Relaxed structures from a DFT study of the aqueous equilibrium [SbF5(H2O)] + F⁻ ⇌ [SbF6]⁻ + H2O

They can include metastable forms and fragments. Learned potentials proposed many of the starting structures.

A dissolved species (5 F, 2 H, 1 O and 1 Sb atoms, singlet), relaxed in B3LYP-D4 in a continuum of water:
9
pbc="F F F"
Sb -0.3 -0.472 0.297
F 0.483 0.294 1.876
F -1.006 -1.13 -1.362
F -1.111 -1.894 1.296
F 1.311 -1.476 -0.005
F -1.83 0.666 0.511
O 0.505 1.11 -0.86
H 0.607 1.979 -0.418
H 1.341 0.924 -1.336

A dissolved species (5 F, 2 H, 1 O and 1 Sb atoms, singlet), relaxed in B3LYP-D4 in a continuum of water:
9
pbc="F F F"
Sb 0.493 0.337 0.218
F -0.774 1.381 1.213
F 2.011 1.193 1.015
F 0.458 -1.012 1.586
F 0.419 1.626 -1.203
F 1.576 -0.8 -0.887
O -1.165 -0.602 -0.707
H -2.006 -0.607 -0.204
H -1.013 -1.515 -1.03

A dissolved species (5 F, 2 H, 1 O and 1 Sb atoms, singlet), relaxed in B3LYP-D4 in a continuum of water:
9
pbc="F F F"
Sb 0.511 0.314 0.213
F -0.756 1.326 1.243
F 2.02 1.195 1.001
F 0.509 -1.052 1.563
F 0.382 1.615 -1.194
F 1.613 -0.793 -0.902
O -1.118 -0.654 -0.736
H -2.013 -0.32 -0.517
H -1.145 -1.631 -0.671

A dissolved species (6 F and 1 Sb atoms, charge -1, singlet), relaxed in B3LYP-D4 in a continuum of water:
7
pbc="F F F"
Sb 0 0 0
F 1.575 0.306 1.076
F -1.576 -0.306 -1.076
F 0.109 1.806 -0.677
F -1.111 0.612 1.456
F -0.109 -1.806 0.677
F 1.111 -0.612 -1.456

A dissolved species with 12 outer waters (6 F, 24 H, 12 O and 1 Sb atoms, charge -1, singlet), relaxed in B3LYP-D4 in a continuum of water:
43
pbc="F F F"
Sb 2.234 1.732 0.829
F 3.774 1.487 1.957
F 0.686 1.915 -0.296
F 2.572 3.625 0.73
F 1.14 1.998 2.403
F 1.896 -0.182 0.927
F 3.35 1.435 -0.724
O -2.267 -0.541 -0.528
H -1.698 -0.607 -1.347
H -3.052 -1.081 -0.705
O 1.535 -1.981 -1.315
H 1.098 -2.71 -0.809
H 1.818 -1.344 -0.638
O -1.304 0.741 3.156
H -1.125 -0.105 2.679
H -0.471 1.235 3.065
O 0.287 1.553 -3.723
H 0.064 1.628 -4.663
H 1.263 1.377 -3.702
O -2.068 0.412 5.795
H -1.491 -0.267 6.173
H -1.766 0.504 4.86
O -2.704 1.779 0.934
H -2.572 1.009 0.334
H -2.248 1.504 1.76
O -0.666 -1.417 1.509
H 0.196 -1.011 1.306
H -1.256 -1.121 0.769
O 0.113 -3.767 0.211
H 0.628 -4.344 0.795
H -0.218 -3.042 0.791
O -5.384 2.043 1.463
H -4.417 1.924 1.289
H -5.611 1.331 2.08
O 2.993 -1.78 -3.613
H 2.52 -1.969 -2.767
H 3.879 -2.154 -3.497
O 2.943 0.976 -3.512
H 3.123 1.176 -2.577
H 3.006 -0.009 -3.571
O -0.634 -0.803 -2.616
H 0.164 -1.195 -2.193
H -0.328 0.045 -3.019
